Relaxed crystal structures

ScSb(BO3)2 (R-3), relaxed in r2SCAN:
{"group": "R-3", "cell": {"a": 4.904, "c": 15.974}, "sites": [["Sc", "3a", 0, 0, 0], ["Sb", "3b", 0, 0, 0.5], ["B", "6c", 0, 0, 0.2548], ["O", "18f", 0.0254, 0.2928, 0.7458]]}

Li2NbSbO6 (R3), relaxed in r2SCAN:
{"group": "R3", "cell": {"a": 5.128, "c": 13.694}, "sites": [["Nb", "3a", 0, 0, 0], ["Sb", "3a", 0, 0, 0.4986], ["Li", "3a", 0, 0, 0.2785], ["Li", "3a", 0, 0, 0.7869], ["O", "9b", 0.0459, 0.3437, 0.074], ["O", "9b", -0.3441, -0.0439, 0.5731]]}

Li6Mg2Ta5Sb5O30 (P1), relaxed in r2SCAN:
{"group": "P1", "cell": {"a": 5.153, "b": 9.112, "c": 13.7, "alpha": 120.23, "beta": 89.99, "gamma": 106.42}, "sites": [["Ta", "1a", 0, 0, 0], ["Ta", "1a", 0.6076, 0.2026, 0.3998], ["Ta", "1a", 0.2014, 0.4077, 0.8093], ["Ta", "1a", 0.8033, 0.6071, 0.2012], ["Ta", "1a", 0.399, 0.7957, 0.6088], ["Sb", "1a", 0.0081, 0.0083, 0.5006], ["Sb", "1a", 0.5977, 0.1966, 0.9056], ["Sb", "1a", 0.2015, 0.397, 0.2999], ["Sb", "1a", 0.7962, 0.6022, 0.7035], ["Sb", "1a", 0.4071, 0.8085, 0.1053], ["Mg", "1a", 0.6009, 0.1984, 0.6915], ["Mg", "1a", 0.4009, 0.8007, 0.397], ["Li", "1a", 0.203, 0.4034, 0.0857], ["Li", "1a", 0.7989, 0.6052, 0.4785], ["Li", "1a", 0.3987, 0.801, 0.8884], ["Li", "1a", 0.5988, 0.2036, 0.183], ["Li", "1a", 0.2056, 0.401, 0.5874], ["Li", "1a", 0.8043, 0.6056, 0.9897], ["O", "1a", 0.9781, 0.2077, 0.147], ["O", "1a", 0.5801, 0.4076, 0.5495], ["O", "1a", 0.1836, 0.6106, 0.9497], ["O", "1a", 0.7721, 0.8049, 0.35], ["O", "1a", 0.403, 0.0142, 0.7442], ["O", "1a", 0.7156, 0.8241, 0.02], ["O", "1a", 0.3306, 0.0222, 0.4227], ["O", "1a", 0.9025, 0.2369, 0.8199], ["O", "1a", 0.519, 0.4273, 0.2192], ["O", "1a", 0.1179, 0.6247, 0.6228], ["O", "1a", 0.304, 0.9731, 0.0693], ["O", "1a", 0.9101, 0.1824, 0.477], ["O", "1a", 0.5008, 0.3681, 0.8675], ["O", "1a", 0.1115, 0.5766, 0.2706], ["O", "1a", 0.6982, 0.7633, 0.6641], ["O", "1a", 0.6671, 0.9751, 0.5659], ["O", "1a", 0.2688, 0.1769, 0.9736], ["O", "1a", 0.8803, 0.3801, 0.3734], ["O", "1a", 0.4616, 0.5748, 0.7704], ["O", "1a", 0.0717, 0.7618, 0.1656], ["O", "1a", 0.1172, 0.827, 0.5157], ["O", "1a", 0.6942, 0.0193, 0.9222], ["O", "1a", 0.33, 0.2385, 0.325], ["O", "1a", 0.8978, 0.4203, 0.719], ["O", "1a", 0.5097, 0.6255, 0.1188], ["O", "1a", 0.237, 0.2096, 0.6487], ["O", "1a", 0.828, 0.4043, 0.0471], ["O", "1a", 0.4293, 0.617, 0.4448], ["O", "1a", 0.0262, 0.7985, 0.849], ["O", "1a", 0.621, 0.0099, 0.2499]]}

Li8Ta3W2Sb5O30 (P1), relaxed in r2SCAN:
{"group": "P1", "cell": {"a": 5.122, "b": 9.03, "c": 13.579, "alpha": 119.98, "beta": 90.05, "gamma": 106.5}, "sites": [["Ta", "1a", 0, 0, 0], ["W", "1a", 0.5987, 0.1947, 0.3989], ["Ta", "1a", 0.1938, 0.3954, 0.8043], ["Ta", "1a", 0.8071, 0.6092, 0.2055], ["W", "1a", 0.4035, 0.8054, 0.606], ["Sb", "1a", 0.001, 0.0028, 0.5016], ["Sb", "1a", 0.5991, 0.199, 0.9048], ["Sb", "1a", 0.2022, 0.4, 0.3027], ["Sb", "1a", 0.7994, 0.6009, 0.7035], ["Sb", "1a", 0.402, 0.8018, 0.1024], ["Li", "1a", 0.6027, 0.2047, 0.6841], ["Li", "1a", 0.3997, 0.7971, 0.3887], ["Li", "1a", 0.2019, 0.4038, 0.0858], ["Li", "1a", 0.7981, 0.5988, 0.4814], ["Li", "1a", 0.397, 0.7945, 0.8841], ["Li", "1a", 0.6018, 0.2025, 0.1733], ["Li", "1a", 0.2041, 0.4037, 0.5909], ["Li", "1a", 0.8017, 0.6002, 0.9879], ["O", "1a", 0.9789, 0.2051, 0.15], ["O", "1a", 0.5844, 0.4037, 0.5447], ["O", "1a", 0.1797, 0.6068, 0.9467], ["O", "1a", 0.7744, 0.8051, 0.3531], ["O", "1a", 0.3905, -0.0014, 0.7438], ["O", "1a", 0.7175, 0.8215, 0.0209], ["O", "1a", 0.334, 0.0294, 0.4253], ["O", "1a", 0.9067, 0.2287, 0.8208], ["O", "1a", 0.5197, 0.4243, 0.2226], ["O", "1a", 0.1179, 0.6309, 0.6191], ["O", "1a", 0.3077, 0.9741, 0.0713], ["O", "1a", 0.8982, 0.179, 0.4744], ["O", "1a", 0.5027, 0.3689, 0.8691], ["O", "1a", 0.1064, 0.5737, 0.273], ["O", "1a", 0.683, 0.7623, 0.6625], ["O", "1a", 0.6634, 0.9719, 0.5713], ["O", "1a", 0.2703, 0.1783, 0.9751], ["O", "1a", 0.8744, 0.3717, 0.3749], ["O", "1a", 0.4619, 0.5722, 0.7663], ["O", "1a", 0.0716, 0.7656, 0.1682], ["O", "1a", 0.1112, 0.8239, 0.5208], ["O", "1a", 0.6917, 0.0196, 0.9239], ["O", "1a", 0.3276, 0.235, 0.3299], ["O", "1a", 0.9068, 0.4204, 0.7157], ["O", "1a", 0.506, 0.6238, 0.1209], ["O", "1a", 0.2308, 0.2055, 0.6457], ["O", "1a", 0.8286, 0.4046, 0.0492], ["O", "1a", 0.4262, 0.6112, 0.4507], ["O", "1a", 0.0296, 0.8011, 0.8482], ["O", "1a", 0.6169, 0.0098, 0.254]]}

Li6Zn2Ta5Sb5O30 (P1), relaxed in r2SCAN:
{"group": "P1", "cell": {"a": 5.16, "b": 9.113, "c": 13.689, "alpha": 120.12, "beta": 90, "gamma": 106.43}, "sites": [["Ta", "1a", 0, 0, 0], ["Ta", "1a", 0.6116, 0.2029, 0.3998], ["Ta", "1a", 0.2047, 0.406, 0.8117], ["Ta", "1a", 0.8009, 0.6032, 0.1987], ["Ta", "1a", 0.3958, 0.7966, 0.6084], ["Sb", "1a", 0.0084, 0.0051, 0.5001], ["Sb", "1a", 0.5971, 0.1953, 0.9037], ["Sb", "1a", 0.2041, 0.396, 0.3008], ["Sb", "1a", 0.7952, 0.6029, 0.7039], ["Sb", "1a", 0.407, 0.8082, 0.1056], ["Zn", "1a", 0.6045, 0.1985, 0.6753], ["Zn", "1a", 0.3996, 0.796, 0.3863], ["Li", "1a", 0.2015, 0.4006, 0.085], ["Li", "1a", 0.7979, 0.605, 0.4803], ["Li", "1a", 0.3982, 0.7998, 0.8876], ["Li", "1a", 0.5998, 0.2019, 0.1783], ["Li", "1a", 0.2056, 0.4017, 0.5887], ["Li", "1a", 0.8066, 0.6069, 0.9877], ["O", "1a", 0.98, 0.2072, 0.1482], ["O", "1a", 0.5803, 0.4044, 0.5504], ["O", "1a", 0.1837, 0.6106, 0.9502], ["O", "1a", 0.7742, 0.8031, 0.3501], ["O", "1a", 0.3993, 0.0114, 0.7455], ["O", "1a", 0.7158, 0.8241, 0.021], ["O", "1a", 0.3329, 0.0207, 0.4242], ["O", "1a", 0.9073, 0.2377, 0.823], ["O", "1a", 0.5198, 0.4258, 0.2199], ["O", "1a", 0.1159, 0.6246, 0.623], ["O", "1a", 0.3038, 0.9726, 0.07], ["O", "1a", 0.9107, 0.1806, 0.4782], ["O", "1a", 0.5008, 0.3732, 0.8743], ["O", "1a", 0.1099, 0.5729, 0.2699], ["O", "1a", 0.6933, 0.7611, 0.6638], ["O", "1a", 0.6737, 0.9754, 0.5689], ["O", "1a", 0.2709, 0.1753, 0.9742], ["O", "1a", 0.8821, 0.3789, 0.3746], ["O", "1a", 0.4614, 0.5726, 0.7708], ["O", "1a", 0.072, 0.7602, 0.166], ["O", "1a", 0.1123, 0.8255, 0.5178], ["O", "1a", 0.6952, 0.0203, 0.9237], ["O", "1a", 0.3298, 0.2368, 0.3264], ["O", "1a", 0.9011, 0.4219, 0.7203], ["O", "1a", 0.5082, 0.6253, 0.1203], ["O", "1a", 0.2367, 0.208, 0.6493], ["O", "1a", 0.826, 0.4017, 0.0478], ["O", "1a", 0.4296, 0.6141, 0.4455], ["O", "1a", 0.0247, 0.7978, 0.8498], ["O", "1a", 0.6201, 0.0077, 0.251]]}

Li6Zn2Ta5Sb5O30 (P1), relaxed in r2SCAN:
{"group": "P1", "cell": {"a": 5.155, "b": 5.458, "c": 18.923, "alpha": 94.07, "beta": 97.87, "gamma": 90.01}, "sites": [["Ta", "1a", 0, 0, 0], ["Ta", "1a", 0.6004, 0.614, 0.1989], ["Ta", "1a", 0.197, 0.1968, 0.4016], ["Ta", "1a", 0.7953, 0.7903, 0.5996], ["Ta", "1a", 0.4048, 0.3981, 0.8004], ["Sb", "1a", 0.4981, 0.498, -0.0007], ["Sb", "1a", 0.1021, 0.1011, 0.1987], ["Sb", "1a", 0.6905, 0.7012, 0.3991], ["Sb", "1a", 0.3008, 0.2986, 0.5996], ["Sb", "1a", 0.9025, 0.8893, 0.8013], ["Zn", "1a", 0.6558, 0.218, 0.309], ["Zn", "1a", 0.3533, 0.9292, 0.7139], ["Li", "1a", 0.0521, 0.6082, 0.111], ["Li", "1a", 0.2507, 0.8157, 0.5117], ["Li", "1a", 0.4562, 0.0135, 0.9127], ["Li", "1a", 0.5583, 0.1385, 0.1132], ["Li", "1a", 0.7572, 0.3145, 0.5132], ["Li", "1a", 0.9572, 0.5235, 0.915], ["O", "1a", 0.9265, 0.0365, 0.0983], ["O", "1a", 0.5422, 0.622, 0.2979], ["O", "1a", 0.1238, 0.2225, 0.5], ["O", "1a", 0.7169, 0.8378, 0.6998], ["O", "1a", 0.3221, 0.4289, 0.8987], ["O", "1a", 0.7885, 0.2824, 0.9706], ["O", "1a", 0.392, 0.8918, 0.1709], ["O", "1a", 0.968, 0.4674, 0.3756], ["O", "1a", 0.5899, 0.0853, 0.572], ["O", "1a", 0.1992, 0.6877, 0.7711], ["O", "1a", 0.3293, 0.1852, 0.0201], ["O", "1a", 0.9206, 0.7956, 0.2156], ["O", "1a", 0.515, 0.3934, 0.4224], ["O", "1a", 0.1316, 0.9834, 0.6217], ["O", "1a", 0.7287, 0.5867, 0.8243], ["O", "1a", 0.1907, 0.6835, 0.0221], ["O", "1a", 0.7907, 0.2829, 0.2203], ["O", "1a", 0.388, 0.8907, 0.4228], ["O", "1a", 0.9952, 0.4945, 0.6157], ["O", "1a", 0.5995, 0.083, 0.8221], ["O", "1a", 0.6797, 0.7835, 0.9717], ["O", "1a", 0.2822, 0.3857, 0.1701], ["O", "1a", 0.8622, 0.9928, 0.3708], ["O", "1a", 0.4769, 0.5863, 0.5709], ["O", "1a", 0.1003, 0.1642, 0.7745], ["O", "1a", 0.6744, 0.5234, 0.0984], ["O", "1a", 0.2789, 0.1417, 0.2984], ["O", "1a", 0.8673, 0.7399, 0.4978], ["O", "1a", 0.4562, 0.3243, 0.6992], ["O", "1a", 0.0781, 0.9203, 0.9]]}

Li2TaSbO6 (R-3), relaxed in r2SCAN:
{"group": "R-3", "cell": {"a": 5.155, "c": 13.639}, "sites": [["Ta", "3a", 0, 0, 0], ["Sb", "3b", 0, 0, 0.5], ["Li", "6c", 0, 0, 0.2259], ["O", "18f", 0.0405, 0.3297, 0.0852]]}
